Relaxed surfaces of AgNbO3 (R3c)

Miller indices refer to the conventional cell with roughly a = 5.5 Å, c = 13.8 Å. A slab's termination, or an adsorbate's site, needn't be the most stable one. Unless it was free, the lattice is the bulk crystal's, which may come from another functional.

A (02-21) slab (10 Ag, 10 Nb and 30 O atoms), relaxed in PBEsol with the first 20 atoms held:
50
Lattice="5.4837 0 0 -2.7419 9.3723 0 0 0 26.1675" pbc="T T F"
O 1.164 5.518 10.901
Nb 2.742 4.497 11.187
O 4.301 3.09 11.397
O -0.395 7.716 11.75
Ag 2.742 7.816 11.756
O 1.578 2.975 12.071
Nb 0 1.953 12.358
O 3.925 0.546 12.567
O 3.136 5.172 12.92
Ag 0 5.272 12.926
O 1.164 0.431 13.241
Nb 0 8.782 13.528
O 1.559 7.375 13.738
O -0.395 2.628 14.091
Ag 2.742 2.729 14.097
O -1.164 7.26 14.411
Nb 2.742 6.238 14.698
O 1.183 4.831 14.908
O 3.136 0.085 15.261
Ag 0 0.185 15.267
O 2.593 3.365 6.442
Ag 1.44 4.859 7.226
O 1.287 0.976 7.726
Nb 2.619 2.249 7.871
O 4.249 1.335 8.053
O 0.453 6.171 8.349
Nb 0.014 0.076 9.012
O -1.533 8.001 9.047
Ag -0.021 3.668 9.364
O 2.368 3.204 9.475
O 1.26 8.436 9.644
Nb -0.125 6.933 9.905
O -1.546 5.546 10.184
O 0.471 0.969 10.528
Ag 2.818 0.951 10.615
O 3.855 4.797 15.579
Nb -0.044 3.772 15.927
O 1.428 2.135 16.073
O 2.179 7.101 16.38
O 4.254 2.247 16.729
Nb 2.732 1.24 17.123
Ag -0.105 6.704 17.141
O 0.341 4.54 17.542
O -1.032 8.71 17.548
Nb 2.736 7.985 17.954
O 1.479 9.348 18.282
O 2.251 2.203 18.647
Ag 0.179 1.614 18.696
Ag 2.362 4.47 18.728
O 2.771 6.618 19.111

A (11-20) slab (8 Ag, 8 Nb and 24 O atoms), relaxed in PBEsol with the first 16 atoms held:
40
Lattice="5.5998 0 0 0.2297 7.8343 0 0 0 26.161" pbc="T T F"
O 2.866 1.978 11.315
Nb 2.977 0.122 11.71
Ag 0.155 2.025 11.71
Nb 3.092 4.039 11.71
Ag 0.27 5.943 11.71
O 2.981 5.895 12.104
O 1.225 0.288 12.874
O 4.526 3.641 12.893
O 4.025 0.288 13.287
O 1.726 3.641 13.268
O 0.181 5.895 14.057
Nb 0.177 0.122 14.451
Ag 2.955 2.025 14.451
Nb 0.292 4.039 14.451
Ag 3.07 5.943 14.451
O 0.066 1.978 14.846
O 1.637 0.062 7.714
O 1.563 3.542 7.931
Ag 3.569 6.743 8.039
Ag 3.11 2.066 8.481
O 5.501 5.913 8.458
O 5.309 1.885 8.937
Nb 0.296 0.008 8.969
Nb 0.257 4.01 9.049
O 4.019 4.11 10.079
O 1.675 7.57 10.341
O 4.538 7.562 10.444
O 1.237 4.169 10.589
O 4.037 4.169 15.572
O 1.739 7.562 15.717
O 4.475 7.57 15.82
O 1.219 4.11 16.082
Nb 3.057 4.01 17.113
Nb 3.096 0.008 17.192
O 2.509 1.885 17.224
Ag 0.31 2.066 17.68
O 2.701 5.913 17.703
Ag 0.77 6.743 18.122
O 4.363 3.542 18.23
O 4.437 0.062 18.447

A (02-21) slab (20 Ag, 20 Nb and 60 O atoms), relaxed in PBEsol with the first 36 atoms held:
100
Lattice="5.4837 0 0 0 18.7446 0 0 0 26.4881" pbc="T T F"
O 3.906 1.233 11.221
O 1.164 10.605 11.221
Nb 0 0.212 11.508
Nb 2.742 9.584 11.508
O 4.301 8.177 11.718
O 1.559 17.549 11.718
O 2.347 3.431 12.071
Ag 0 3.531 12.077
O 5.089 12.803 12.071
Ag 2.742 12.903 12.077
O 1.578 8.062 12.391
O 4.32 17.434 12.391
Nb 0 7.041 12.678
Nb 2.742 16.413 12.678
O 3.925 5.634 12.888
O 1.183 15.006 12.888
O 0.395 0.887 13.241
Ag 2.742 0.987 13.247
O 3.136 10.259 13.241
Ag 0 10.359 13.247
O 1.164 5.518 13.562
O 3.906 14.89 13.562
Nb 2.742 4.497 13.849
Nb 0 13.869 13.849
O 4.301 3.09 14.058
O 1.559 12.462 14.058
O 5.089 7.716 14.411
Ag 2.742 7.816 14.417
O 2.347 17.088 14.411
Ag 0 17.188 14.417
O 1.578 2.975 14.732
O 4.32 12.347 14.732
Nb 0 1.953 15.019
Nb 2.742 11.326 15.019
O 3.925 0.546 15.228
O 1.183 9.919 15.228
O 2.739 8.55 6.774
O 0.084 18.085 6.909
Ag 4.737 2.011 7.419
O 5.09 4.098 7.528
Ag 1.455 9.968 7.5
Ag 1.567 0.565 7.619
O 3.876 15.653 7.998
O 1.424 6.197 8.078
Nb 2.714 7.482 8.243
Nb 5.322 16.807 8.214
O 1.327 15.72 8.505
O 2.978 1.592 8.649
O 4.358 6.665 8.641
O 0.409 11.216 8.645
Nb 0.048 5.017 8.987
O 4.093 13.212 9.326
Nb 2.793 14.542 9.333
O 1.553 3.894 9.462
Ag 0.006 8.458 9.652
O 2.336 8.461 9.812
O 5.046 17.741 9.792
Ag 2.717 18.111 9.77
O 1.397 13.423 9.993
O 4.247 3.869 10.057
Nb 5.395 11.964 10.214
Nb 2.749 2.703 10.27
O 3.921 10.712 10.548
O 1.151 1.337 10.602
Ag 2.652 5.949 10.94
Ag 0.089 15.331 10.897
O 3.228 15.444 10.857
O 0.357 5.995 10.967
O 3.292 5.15 15.641
Ag 0.14 5.355 15.627
O 0.371 14.542 15.616
Ag 2.658 14.875 15.583
O 1.095 0.534 15.901
O 3.911 9.948 15.96
Nb 2.682 18.281 16.22
Nb 5.404 8.836 16.256
O 4.135 16.673 16.402
O 4.914 2.797 16.722
O 1.33 7.018 16.733
O 2.297 12.294 16.715
Ag 5.437 12.231 16.85
O 1.474 16.785 17.003
O 4.051 7.415 17.058
Nb 2.863 6.053 17.212
Nb 5.429 15.829 17.487
Ag 2.52 2.357 17.798
O 3.019 0.256 17.898
O 0.388 9.434 17.892
O 1.594 4.375 17.974
O 4.403 14.046 17.982
Nb 5.339 3.693 18.306
Nb 2.697 13.31 18.292
O 4.072 5.061 18.535
O 1.473 14.658 18.569
Ag 1.428 10.751 18.981
Ag 2.796 16.57 19.009
O 5.006 16.826 18.993
Ag 5.112 0.256 19.156
O 5.32 2.37 19.525
O 2.683 12.204 19.722

A (21-31) slab (12 Ag, 12 Nb and 36 O atoms), relaxed in PBEsol with the first 26 atoms held:
60
Lattice="5.5998 0 0 -2.4554 12.067 0 0 0 27.6434" pbc="T T F"
Nb 3.207 8.371 11.634
O 1.611 0 11.987
Ag 0.27 6.41 12.092
O 4.411 0.085 12.353
Nb 3.092 4.556 12.524
O 2.981 6.454 12.487
O 2.866 2.46 12.608
O 1.455 8.797 12.73
Ag 0.155 2.595 12.982
O -1.345 8.891 13.133
Nb 2.977 0.741 13.414
O 4.526 4.438 13.767
Ag 3.184 10.848 13.872
O 1.726 4.523 14.133
Nb 0.407 8.994 14.304
O 0.296 10.891 14.267
O 0.181 6.897 14.388
O 1.225 1.168 14.51
Ag 3.07 7.033 14.762
O 4.025 1.262 14.913
Nb 0.292 5.179 15.195
O 1.841 8.875 15.547
Ag 2.955 3.218 15.652
O -0.959 8.961 15.913
O 0.066 3.262 16.047
Nb 0.177 1.364 16.085
O 1.954 6.627 7.612
O -0.07 8.47 7.908
Ag 3.642 5.796 8.299
Ag -0.674 10.277 8.462
Nb 0.751 7.145 8.838
O 1.541 3.036 8.956
O -0.09 5.316 8.999
O -1.374 12.018 9.166
Ag 3.208 2.106 9.717
Nb 0.278 3.706 10.034
O 1.842 7.641 10.29
O 5.174 1.833 10.453
O -0.956 7.812 10.613
O 2.861 10.156 10.803
Nb -2.214 12.025 10.785
Ag 0.402 9.884 10.917
O 4.037 4.289 10.968
O 1.262 4.353 11.457
O 4.08 5.602 16.289
O 2.864 11.346 16.478
O 1.284 5.722 16.691
Nb 3.348 9.552 17.019
Ag 0.609 11.261 16.951
O 1.688 1.155 17.286
O 4.524 1.635 17.757
Nb 3.078 5.949 17.788
O 2.616 7.879 17.989
Ag 0.713 8.751 18.303
O -0.993 9.955 18.314
O 2.473 4.077 18.423
Nb 2.886 2.148 18.456
Ag 0.505 4.786 18.887
O 4.38 5.89 19.035
O 2.754 1.561 20.063

A (01-12) slab (6 Ag, 6 Nb and 18 O atoms), relaxed in PBEsol with the first 10 atoms held:
30
Lattice="5.4837 0 0 0 5.5998 0 0 0 24.9157" pbc="T T F"
O 4.301 1.726 11.307
O 3.925 4.526 11.307
Nb 0 0.292 11.705
Nb 2.742 3.092 11.705
O 1.578 1.34 11.871
O 1.164 4.14 11.871
O 5.089 0.181 13.561
Ag 2.742 0.27 13.609
O 3.136 2.981 13.561
Ag 0 3.07 13.609
O 1.358 1.379 7.227
O 1.384 4.179 7.227
O 4.073 1.28 7.709
O 4.152 4.08 7.709
Nb 0.1 0.081 7.79
Nb 2.642 2.881 7.79
O 0.466 0.052 9.568
Ag 2.913 0.189 9.613
O 2.276 2.852 9.568
Ag 5.312 2.989 9.613
O 1.2 1.81 15.205
O 1.542 4.61 15.205
Nb 0.035 0.344 15.76
Nb 2.707 3.144 15.76
O 3.891 1.436 15.857
O 4.335 4.236 15.857
Ag 2.69 0.19 17.428
Ag 0.052 2.99 17.428
O 0.449 0.402 17.526
O 2.293 3.202 17.526
